Relaxed surfaces of VNb4ZnSb2 (I4/mcm)

Miller indices refer to the conventional cell with roughly a = 10.5 Å, c = 5.1 Å. A slab's termination, or an adsorbate's site, needn't be the most stable one. Unless it was free, the lattice is the bulk crystal's, which may come from another functional.

A (110) slab (32 Nb, 16 Sb, 8 V and 8 Zn atoms), relaxed in r2SCAN:
64
Lattice="5.084 0 0 0 14.9055 0 0 0 29.6855" pbc="T T F"
Sb 5.083 8.705 7.249
Sb 5.083 13.653 7.249
V 1.135 11.179 7.726
V 3.943 11.179 7.722
Nb 2.541 8.393 8.95
Nb 2.541 13.965 8.95
Nb 5.083 0.853 9.099
Nb 5.083 6.599 9.099
Sb 0 3.726 9.338
Sb 2.542 11.179 9.926
Nb 0 9.597 10.04
Nb 0 12.761 10.04
Nb 2.542 2.047 10.086
Nb 2.542 5.406 10.086
Zn 1.281 7.513 11.212
Zn 3.802 7.514 11.212
Zn 1.281 14.845 11.212
Zn 3.802 14.844 11.212
Nb 5.083 2.218 11.978
Nb 5.083 5.235 11.978
Nb 2.541 9.65 12.253
Nb 2.541 12.708 12.253
Sb 2.54 3.726 12.382
Sb 5.083 11.179 12.435
Nb 2.542 1.043 13.325
Nb 2.542 6.41 13.325
Nb 5.084 8.538 13.383
Nb 5.084 13.82 13.383
Sb 0 1.352 14.745
Sb 0 6.101 14.745
V 1.298 3.726 14.815
V 3.786 3.726 14.813
Sb 2.542 8.804 14.94
V 1.244 11.179 14.87
V 3.841 11.179 14.872
Sb 2.542 13.554 14.94
Nb 2.543 1.086 16.302
Nb 2.543 6.367 16.302
Nb 0 8.496 16.361
Nb 0 13.862 16.361
Sb 2.543 3.726 17.25
Sb 0.002 11.179 17.303
Nb 0.001 2.198 17.432
Nb 0.001 5.255 17.432
Nb 2.543 9.67 17.708
Nb 2.543 12.688 17.708
Zn 1.261 0.06 18.473
Zn 3.824 0.061 18.473
Zn 1.261 7.392 18.473
Zn 3.824 7.392 18.473
Nb 2.542 2.145 19.646
Nb 2.542 5.308 19.646
Nb 0 9.499 19.6
Nb 0 12.859 19.6
Sb 0 3.726 19.76
Sb 2.542 11.179 20.348
Nb 2.543 8.306 20.587
Nb 2.543 14.052 20.587
Nb 0.001 0.94 20.735
Nb 0.001 6.512 20.735
V 1.407 3.726 21.959
V 3.683 3.726 21.964
Sb 2.543 1.252 22.437
Sb 2.543 6.201 22.437

A (110) slab (32 Nb, 16 Sb, 8 V and 8 Zn atoms), relaxed in r2SCAN with the first 22 atoms held:
64
Lattice="5.084 0 0 0 14.9055 0 0 0 28.1416" pbc="T T F"
Nb 0 2.182 12.155
Nb 0 5.27 12.155
Nb 2.542 9.635 12.155
Nb 2.542 12.723 12.155
Sb 2.542 3.726 12.449
Sb 0 11.179 12.449
Nb 2.542 1.038 13.299
Nb 2.542 6.414 13.299
Nb 0 8.491 13.299
Nb 0 13.867 13.299
Sb 0 1.333 14.843
V 1.271 3.726 14.843
V 3.813 3.726 14.843
Sb 0 6.12 14.843
Sb 2.542 8.786 14.843
V 1.271 11.179 14.843
V 3.813 11.179 14.843
Sb 2.542 13.573 14.843
Nb 2.542 1.038 16.387
Nb 2.542 6.414 16.387
Nb 0 8.491 16.387
Nb 0 13.867 16.387
Sb 2.542 1.339 7.242
Sb 2.542 6.114 7.242
Sb 0 8.792 7.242
Sb 0 13.567 7.242
V 1.337 3.726 7.677
V 3.747 3.726 7.677
V 1.205 11.179 7.677
V 3.879 11.179 7.677
Nb 0 1.04 8.837
Nb 0 6.412 8.837
Nb 2.542 8.493 8.837
Nb 2.542 13.865 8.837
Sb 0 3.726 9.888
Sb 2.542 11.179 9.888
Nb 2.542 2.173 10.047
Nb 2.542 5.279 10.047
Nb 0 9.626 10.047
Nb 0 12.732 10.047
Zn 1.271 0 11.072
Zn 3.813 0 11.072
Zn 1.271 7.453 11.072
Zn 3.813 7.453 11.072
Sb 2.542 3.726 17.289
Sb 0 11.179 17.289
Nb 0 2.233 17.658
Nb 0 5.22 17.658
Nb 2.542 9.685 17.658
Nb 2.542 12.673 17.658
Zn 1.271 0 18.444
Zn 3.813 0 18.444
Zn 1.271 7.453 18.444
Zn 3.813 7.453 18.444
Nb 2.542 2.029 19.633
Nb 2.542 5.424 19.633
Nb 0 9.481 19.633
Nb 0 12.877 19.633
Sb 0 3.726 20.292
Sb 2.542 11.179 20.292
Nb 0 0.768 20.606
Nb 0 6.685 20.606
Nb 2.542 8.221 20.606
Nb 2.542 14.137 20.606

A (100) slab (16 Nb, 8 Sb, 4 V and 4 Zn atoms), relaxed in r2SCAN:
32
Lattice="5.084 0 0 0 10.5398 0 0 0 24.605" pbc="T T F"
Nb 0.003 4.586 7.69
Nb 2.539 5.954 7.69
Sb 5.083 1.768 7.856
Sb 2.543 8.772 7.856
Nb 2.54 3.142 8.764
Nb 0.002 7.397 8.764
V 1.271 0 9.593
V 3.813 0 9.596
Zn 1.271 5.27 9.898
Zn 3.813 5.27 9.895
Nb 5.083 2.976 10.489
Nb 2.543 7.563 10.489
Sb 2.54 1.744 11.26
Sb 0.002 8.795 11.26
Nb 2.544 4.462 12.105
Nb 5.082 6.077 12.105
Nb 5.082 0.807 12.5
Nb 2.544 9.732 12.5
Sb 0.002 3.526 13.345
Sb 2.54 7.014 13.345
Nb 2.543 2.294 14.116
Nb 5.083 8.246 14.116
Zn 1.271 0 14.707
Zn 3.813 0 14.71
V 1.271 5.27 15.012
V 3.813 5.27 15.009
Nb 0.002 2.128 15.841
Nb 2.54 8.412 15.841
Sb 2.543 3.502 16.749
Sb 5.083 7.038 16.749
Nb 2.539 0.684 16.915
Nb 0.003 9.856 16.915

A (101) slab (48 Nb, 24 Sb, 12 V and 12 Zn atoms), relaxed in r2SCAN:
96
Lattice="10.5398 0 0 0 11.7019 0 0 0 27.8145" pbc="T T F"
Sb 1.731 1.022 7.655
Sb 7.001 6.873 7.655
Nb 7.684 1.869 7.832
Nb 2.414 7.72 7.832
Zn 5.279 3.099 8.048
Zn 0.009 8.95 8.048
V 10.344 2.947 8.184
Sb 1.797 4.958 8.17
V 5.075 8.798 8.184
Sb 7.067 10.809 8.17
Nb 4.509 0.327 8.267
Nb 9.779 6.178 8.267
Nb 4.555 5.732 8.543
Nb 9.824 11.583 8.543
Nb 7.575 4.366 9.028
Nb 2.306 10.217 9.028
Nb 3.054 2.835 9.563
Nb 8.324 8.686 9.563
Nb 6.133 1.5 10.149
Nb 0.863 7.351 10.149
Sb 8.9 2.209 10.308
V 0.07 4.293 10.294
Sb 3.63 8.06 10.308
V 5.34 10.144 10.294
Zn 5.327 4.08 10.509
Zn 0.057 9.931 10.509
Nb 0.844 0.903 10.557
Nb 6.114 6.754 10.557
Sb 3.612 0.44 10.981
Nb 3.009 5.414 11.041
Sb 8.882 6.291 10.981
Nb 8.279 11.265 11.041
Nb 7.553 4.062 12.083
Nb 2.283 9.912 12.083
Sb 1.707 3.206 12.238
Sb 6.977 9.057 12.238
Nb 4.459 2.697 12.667
Zn 5.232 5.35 12.714
Nb 9.729 8.547 12.667
Zn 10.502 11.201 12.714
V 10.535 5.216 12.806
V 5.265 11.067 12.806
Nb 9.753 2.091 13.024
Nb 4.483 7.942 13.024
Sb 6.97 1.452 13.054
Sb 1.7 7.303 13.054
Nb 2.266 0.764 13.596
Nb 7.536 6.615 13.596
Nb 3.004 5.087 14.219
Nb 8.274 10.938 14.219
Nb 6.057 3.76 14.791
Sb 8.84 4.399 14.76
Nb 0.787 9.611 14.791
Sb 3.57 10.249 14.76
V 5.274 0.635 15.008
V 0.005 6.486 15.008
Zn 0.038 0.501 15.101
Nb 0.811 3.154 15.148
Zn 5.308 6.352 15.101
Nb 6.081 9.005 15.148
Sb 3.563 2.645 15.576
Sb 8.833 8.496 15.576
Nb 8.257 1.789 15.731
Nb 2.987 7.64 15.731
Nb 2.261 0.437 16.773
Sb 1.658 5.411 16.834
Nb 7.531 6.288 16.773
Sb 6.928 11.262 16.834
Zn 10.483 1.771 17.306
Nb 4.426 4.948 17.257
Zn 5.213 7.622 17.306
Nb 9.696 10.799 17.257
V 5.2 1.558 17.52
Sb 6.91 3.642 17.507
V 10.47 7.409 17.52
Sb 1.64 9.493 17.507
Nb 9.677 4.351 17.665
Nb 4.407 10.202 17.665
Nb 2.216 3.016 18.252
Nb 7.486 8.867 18.252
Nb 8.234 1.485 18.786
Nb 2.964 7.336 18.786
Nb 0.715 0.119 19.272
Nb 5.985 5.97 19.272
Nb 0.761 5.524 19.547
Nb 6.031 11.374 19.547
Sb 3.473 0.893 19.644
V 5.465 2.904 19.63
Sb 8.743 6.744 19.644
V 0.195 8.755 19.63
Zn 10.531 2.752 19.767
Zn 5.261 8.603 19.767
Nb 8.126 3.982 19.983
Nb 2.856 9.833 19.983
Sb 3.539 4.829 20.159
Sb 8.809 10.679 20.159

A (211) slab (48 Nb, 24 Sb, 12 V and 12 Zn atoms), relaxed in r2SCAN:
96
Lattice="11.7019 0 0 -4.4177 13.9628 0 0 0 24.7169" pbc="T T F"
Nb 1.736 1.309 7.659
Nb 5.378 8.291 7.659
Nb 8.526 1.724 7.943
Nb 0.466 8.705 7.943
Zn 10.959 0.461 7.983
Nb -0.497 3.126 7.995
Zn 2.899 7.443 7.983
Nb 3.145 10.107 7.995
Sb 6.17 3.398 8.089
Sb -1.889 10.38 8.089
V 5.571 0.785 8.37
Sb -0.519 6.002 8.438
V 9.213 7.767 8.37
Sb 3.123 12.983 8.438
Sb 2.201 3.85 8.729
Sb 5.843 10.831 8.729
Nb 8.837 4.262 9.014
Nb 0.777 11.243 9.014
Nb 4.39 5.514 9.173
Sb 6.955 6.624 9.172
Nb -3.669 12.495 9.173
Sb -1.105 13.605 9.172
V 4.2 2.205 9.78
V 7.842 9.186 9.78
Nb 1.024 1.517 10.109
Zn 10.074 2.066 10.072
Nb 4.666 8.498 10.109
Zn 2.014 9.048 10.072
Nb 1.765 6.404 10.246
Nb 5.407 13.385 10.246
Nb 7.4 1.795 10.358
Nb -0.66 8.776 10.358
Nb -0.153 4.263 10.741
Nb 3.49 11.244 10.741
Nb 9.15 6.397 10.948
Nb 1.09 13.379 10.948
Nb 6.351 4.484 10.979
Nb -1.709 11.465 10.979
V 3.098 3.782 11.433
V 6.74 10.763 11.433
Zn 8.957 3.701 11.613
Zn 0.897 10.682 11.613
Sb 4.069 6.293 11.904
Sb -3.99 13.275 11.904
Nb 3.008 0.56 12.064
Nb 6.65 7.541 12.064
Sb 5.222 2.251 12.323
Sb -2.838 9.232 12.323
Sb -0.146 6.76 12.394
Sb 3.496 13.741 12.394
Nb 10.127 1.469 12.653
Nb 2.067 8.451 12.653
Sb 1.006 2.717 12.813
Sb 4.648 9.698 12.813
Zn 7.82 5.31 13.104
Zn -0.24 12.291 13.104
V 1.978 5.228 13.284
V 5.62 12.21 13.284
Nb -1.275 4.527 13.738
Nb 2.367 11.508 13.738
Nb 7.628 2.613 13.769
Nb -0.432 9.595 13.769
Nb 5.228 4.747 13.976
Nb -2.832 11.729 13.976
Nb 5.735 0.234 14.359
Nb 9.377 7.216 14.359
Nb 3.31 2.607 14.471
Nb 6.952 9.588 14.471
Nb 0.409 0.512 14.608
Zn 6.703 6.944 14.645
Nb 4.051 7.494 14.608
Zn -1.357 13.926 14.645
V 0.875 6.806 14.937
V 4.517 13.787 14.937
Sb 9.823 2.387 15.545
Nb 0.685 3.497 15.544
Sb 1.763 9.368 15.545
Nb 4.327 10.478 15.544
Nb 7.94 4.749 15.703
Nb -0.119 11.73 15.703
Sb 2.874 5.161 15.988
Sb 6.517 12.142 15.988
V 7.564 1.244 16.347
Sb 5.595 3.009 16.279
V -0.495 8.225 16.347
Sb -2.465 9.99 16.279
Sb -1.095 5.612 16.628
Sb 2.547 12.593 16.628
Zn 2.176 1.568 16.734
Nb 5.572 5.885 16.722
Zn 5.819 8.549 16.734
Nb -2.487 12.866 16.722
Nb 4.61 0.305 16.774
Nb 8.252 7.287 16.774
Nb 11.399 0.72 17.058
Nb 3.34 7.701 17.058
